Relaxed point defects in TaSbRu (F-43m)

Each is one defect in a periodic cell, named by the atoms that it adds and removes. Nearby atoms may have rearranged, and its site needn't be the most stable one. Unless it was free, the lattice is the bulk crystal's, which may come from another functional.

One interstitial Ta atom (Ru36Sb36Ta37, charge +3, atomic moments summing to 1.6 μB), relaxed in r2SCAN:
109
Lattice="0 -6.1534 12.3067 12.3067 0 6.1534 -6.1534 12.3067 0" pbc="T T T"
Sb -3.075 6.152 0.016
Ru 1.536 1.544 1.546
Ru -1.531 4.618 1.543
Sb -0.002 0.001 3.06
Ta 3.085 0.004 3.076
Sb 6.153 0 3.076
Ta 0.01 3.079 3.063
Sb 3.088 3.08 3.067
Ta -3.074 6.158 3.081
Sb -0.004 6.165 3.078
Sb -3.071 9.225 3.089
Ta 0.001 9.233 3.084
Ru 1.546 -1.542 4.615
Ru 4.617 1.545 4.613
Ru 1.569 4.649 4.585
Ru -1.536 7.695 4.628
Ru 4.617 7.702 4.606
Ru 1.537 10.773 4.613
Ru -1.529 1.534 4.659
Ta 0.071 -0.067 6.091
Sb 9.233 0 6.143
Ta 3.098 3.08 6.146
Sb 0.082 3.157 6.073
Ta 3.076 9.232 6.149
Sb 3.103 0.005 6.152
Ta 6.164 -0.001 6.151
Ta 12.304 0.002 6.156
Sb 6.155 3.063 6.163
Ta 9.233 3.069 6.157
Sb -3.077 6.169 6.159
Ta 0.007 6.174 6.152
Sb 3.087 6.164 6.153
Ta 6.152 6.152 6.158
Ta -3.066 9.229 6.163
Sb 0.002 9.241 6.155
Sb 6.144 9.225 6.162
Ru 4.614 -1.531 7.693
Ta -1.553 1.549 7.716
Ru 1.502 1.528 7.679
Ru 7.706 1.535 7.695
Ru -1.539 4.588 7.689
Ru 4.613 4.61 7.687
Ru -4.613 7.693 7.705
Ru 1.534 7.69 7.683
Ru 7.699 7.701 7.695
Ru 4.61 10.773 7.694
Ta 0.004 -3.098 9.235
Sb 3.083 -3.073 9.23
Ta 3.098 -0.004 9.231
Sb 6.155 0.003 9.219
Ta 9.232 -0.008 9.212
Sb 3.082 3.07 9.224
Ta 6.154 3.076 9.226
Sb 9.238 3.073 9.225
Ta -3.072 6.178 9.233
Sb -0.002 6.166 9.226
Ta 3.081 6.154 9.229
Sb 6.144 6.161 9.22
Ta -0.004 9.222 9.222
Sb 3.076 9.219 9.218
Ta 6.151 9.226 9.228
Sb 0.082 -0.084 9.304
Ta 0.063 3.14 9.292
Sb -3.165 3.161 9.309
Ru 7.664 -1.568 10.738
Ru -1.539 1.538 10.738
Ru 1.564 -1.562 10.799
Ru 4.614 1.533 10.763
Ru -4.643 4.642 10.798
Ru 1.555 4.635 10.789
Ru 7.673 4.635 10.755
Ru -1.546 7.687 10.762
Ru 4.612 7.694 10.77
Sb 9.155 -0.086 12.225
Ta 9.166 3.143 12.249
Sb -0.005 -3.085 12.31
Ta 3.085 -3.083 12.314
Sb 6.145 -3.088 12.305
Ta 9.228 -3.099 12.302
Ta 0.001 -0.001 12.329
Sb 3.076 0.005 12.313
Ta 6.137 -0.006 12.302
Ta -3.072 3.074 12.337
Sb -0.008 3.076 12.319
Ta 3.076 3.075 12.312
Sb 6.134 3.07 12.304
Sb -3.074 6.159 12.318
Ta 0.002 6.155 12.315
Sb 3.084 6.154 12.317
Ta 6.148 6.151 12.309
Sb 6.153 9.205 12.309
Ru 7.693 -4.612 13.844
Ru 4.623 -1.53 13.837
Ru 10.781 -1.502 13.834
Ru 1.529 1.541 13.84
Ru 7.722 1.541 13.837
Ru -1.546 4.612 13.85
Ru 4.613 4.606 13.85
Ta 6.154 -3.081 15.384
Sb 9.234 -3.083 15.374
Ta 9.166 -0.062 15.445
Ta 3.085 0.009 15.375
Sb 6.142 0.001 15.38
Sb 3.06 3.076 15.383
Ta 6.123 3.072 15.382
Ta 3.075 6.15 15.385
Sb 6.143 6.15 15.378
Ru 10.771 -4.609 16.913
Ru 7.673 -1.556 16.943

One Ta vacancy (Ru36Sb36Ta35, charge -5), relaxed in r2SCAN:
107
Lattice="0 -6.1534 12.3067 12.3067 0 6.1534 -6.1534 12.3067 0" pbc="T T T"
Ru -1.522 4.628 1.524
Ru 1.662 1.665 1.659
Sb 0.006 -0.005 2.936
Ta 3.076 0.024 3.072
Sb 6.145 0.005 3.082
Ta 0.033 3.075 3.064
Sb 3.125 3.132 3.126
Ta -3.072 6.153 3.061
Sb 0.005 6.153 3.077
Ta 3.092 6.187 3.097
Sb -3.088 9.238 3.066
Ta -0.001 9.246 3.081
Ru 1.533 -1.529 4.619
Ru -1.52 1.529 4.601
Ru 4.645 1.568 4.641
Ru 1.558 4.648 4.639
Ru -1.541 7.696 4.613
Ru 4.625 7.706 4.632
Ru 1.527 10.785 4.632
Ta 0.009 -0.006 6.109
Sb 3.095 -0.001 6.139
Ta -3.058 3.062 6.118
Sb 0.019 3.065 6.129
Ta 9.245 3.079 6.127
Ta 6.185 0.004 6.159
Sb 9.361 0.003 6.154
Ta 3.097 3.088 6.169
Sb 6.177 3.109 6.164
Sb -3.077 6.147 6.153
Ta 0.001 6.153 6.152
Sb 3.087 6.176 6.174
Ta 6.16 6.195 6.161
Ta -3.092 9.226 6.152
Sb -0.001 9.229 6.159
Ta 3.079 9.241 6.184
Sb 6.155 9.365 6.159
Ru 4.607 -1.547 7.7
Ru 1.557 1.538 7.682
Ru 7.689 1.536 7.683
Ru -1.515 4.594 7.661
Ru 4.616 4.626 7.712
Ru -4.63 7.677 7.681
Ru 1.507 7.668 7.713
Ru 7.683 7.687 7.686
Ru 4.491 10.645 7.816
Ta -0.025 -3.089 9.229
Sb 3.054 -3.097 9.236
Sb 0.01 -0.024 9.198
Ta 3.075 -0.016 9.234
Sb 6.154 -0.003 9.225
Ta 9.236 -0.025 9.215
Sb -3.029 3.027 9.174
Ta 0.016 3.058 9.217
Sb 3.082 3.07 9.236
Ta 6.17 3.072 9.228
Sb 9.25 3.07 9.208
Ta -3.089 6.123 9.231
Sb -0.026 6.132 9.241
Ta 3.065 6.136 9.249
Sb 6.153 6.165 9.248
Ta -0.034 9.21 9.243
Ta 6.128 9.234 9.228
Sb 3.021 9.179 9.278
Ru -4.493 4.489 10.644
Ru -1.513 1.51 10.741
Ru 7.656 -1.552 10.781
Ru 1.53 -1.532 10.771
Ru 4.614 1.541 10.767
Ru 1.527 4.597 10.77
Ru 7.701 4.607 10.761
Ru -1.552 7.675 10.779
Ru 4.588 7.666 10.798
Sb 0.001 -3.207 12.303
Ta 3.063 -3.083 12.332
Sb 6.114 -3.077 12.309
Ta 9.209 -3.083 12.305
Sb -3.071 0.007 12.3
Ta 0.007 -0.032 12.303
Sb 3.072 -0.003 12.308
Ta 6.15 0.002 12.304
Sb 9.229 -0.004 12.267
Ta -3.081 3.077 12.281
Sb -0.014 3.056 12.308
Ta 3.081 3.079 12.323
Sb 6.154 3.081 12.308
Sb -3.218 6.146 12.31
Ta -0.044 6.145 12.312
Sb 3.043 6.141 12.33
Ta 6.15 6.147 12.338
Sb 6.147 9.222 12.298
Ru 7.654 -4.599 13.834
Ru 10.754 -1.525 13.806
Ru 7.706 1.527 13.808
Ru -1.535 4.622 13.837
Ru 4.618 4.625 13.841
Ru 4.628 -1.5 13.858
Ru 1.547 1.546 13.855
Sb 9.182 -3.029 15.334
Ta 6.153 -3.056 15.39
Sb 6.157 0.038 15.383
Ta 9.237 0.001 15.361
Sb 3.081 3.098 15.402
Ta 6.179 3.089 15.388
Ta 3.077 6.178 15.397
Sb 6.149 6.15 15.514
Ru 10.648 -4.49 16.8
Ru 7.682 -1.499 16.906

One Ta vacancy (Ru36Sb36Ta35, charge -4, atomic moments summing to 0.8 μB), relaxed in r2SCAN:
107
Lattice="0 -6.1534 12.3067 12.3067 0 6.1534 -6.1534 12.3067 0" pbc="T T T"
Ru -1.528 4.623 1.533
Ru 1.61 1.599 1.593
Sb 0.001 -0.011 2.99
Ta 3.077 -0.002 3.072
Sb 6.153 0.002 3.082
Ta 0.014 3.068 3.06
Sb 3.098 3.101 3.095
Ta -3.074 6.152 3.069
Sb 0.004 6.151 3.075
Ta 3.09 6.174 3.092
Sb -3.08 9.223 3.073
Ta 0.009 9.238 3.087
Ru 1.542 -1.537 4.617
Ru -1.525 1.539 4.601
Ru 4.631 1.558 4.623
Ru 1.554 4.63 4.622
Ru -1.535 7.692 4.615
Ru 4.625 7.707 4.63
Ru 1.536 10.785 4.632
Ta 0.011 -0.002 6.114
Sb 3.094 -0.002 6.141
Ta -3.064 3.069 6.131
Sb 0.015 3.067 6.133
Ta 9.234 3.078 6.129
Ta 0.004 6.151 6.149
Ta 6.191 0.005 6.158
Sb 9.358 0.005 6.158
Ta 3.092 3.082 6.156
Sb 6.166 3.101 6.159
Sb -3.076 6.148 6.152
Sb 3.082 6.17 6.163
Ta 6.156 6.195 6.161
Ta -3.082 9.224 6.153
Sb 0.003 9.23 6.156
Ta 3.085 9.244 6.191
Sb 6.16 9.354 6.162
Ru 4.613 -1.542 7.695
Ru 1.554 1.539 7.683
Ru 7.686 1.537 7.684
Ru -1.517 4.6 7.665
Ru 4.612 4.622 7.703
Ru -4.623 7.682 7.683
Ru 1.513 7.67 7.705
Ru 7.689 7.685 7.689
Ru 4.503 10.655 7.82
Ta -0.021 -3.084 9.226
Sb 3.062 -3.088 9.224
Sb 0.01 -0.018 9.204
Ta 3.08 -0.009 9.229
Sb 6.153 0 9.227
Ta 9.229 -0.023 9.219
Sb -3.029 3.036 9.185
Ta 0.014 3.061 9.222
Sb 3.08 3.071 9.234
Ta 6.163 3.074 9.228
Sb 9.236 3.071 9.213
Ta -3.082 6.134 9.227
Sb -0.017 6.135 9.237
Ta 3.07 6.14 9.247
Sb 6.152 6.16 9.246
Ta -0.02 9.217 9.235
Ta 6.133 9.226 9.23
Sb 3.025 9.179 9.281
Ru -4.486 4.51 10.669
Ru 1.541 -1.532 10.767
Ru 7.659 -1.545 10.781
Ru -1.516 1.514 10.75
Ru 4.615 1.541 10.77
Ru 1.534 4.603 10.773
Ru 7.698 4.608 10.762
Ru -1.548 7.687 10.769
Ru 4.597 7.666 10.798
Sb -0.004 -3.155 12.298
Ta 3.067 -3.084 12.308
Sb 6.124 -3.078 12.308
Ta 9.214 -3.082 12.307
Sb -3.073 0.002 12.302
Ta 0.009 -0.029 12.307
Sb 3.072 0 12.308
Ta 6.149 0.004 12.307
Sb 9.228 0 12.275
Ta -3.074 3.071 12.293
Sb -0.007 3.058 12.309
Ta 3.085 3.079 12.325
Sb 6.154 3.081 12.312
Sb -3.14 6.14 12.305
Ta -0.029 6.144 12.31
Sb 3.056 6.141 12.331
Ta 6.155 6.144 12.344
Sb 6.151 9.223 12.3
Ru 7.66 -4.606 13.834
Ru 10.762 -1.522 13.809
Ru 7.704 1.531 13.819
Ru 4.615 -1.518 13.852
Ru 1.549 1.546 13.856
Ru -1.531 4.614 13.851
Ru 4.624 4.623 13.852
Sb 9.182 -3.025 15.335
Ta 6.148 -3.061 15.386
Sb 6.15 0.03 15.379
Ta 9.235 0.002 15.365
Sb 3.084 3.094 15.403
Ta 6.185 3.093 15.399
Ta 3.085 6.185 15.403
Sb 6.156 6.154 15.509
Ru 10.658 -4.484 16.811
Ru 7.676 -1.503 16.91
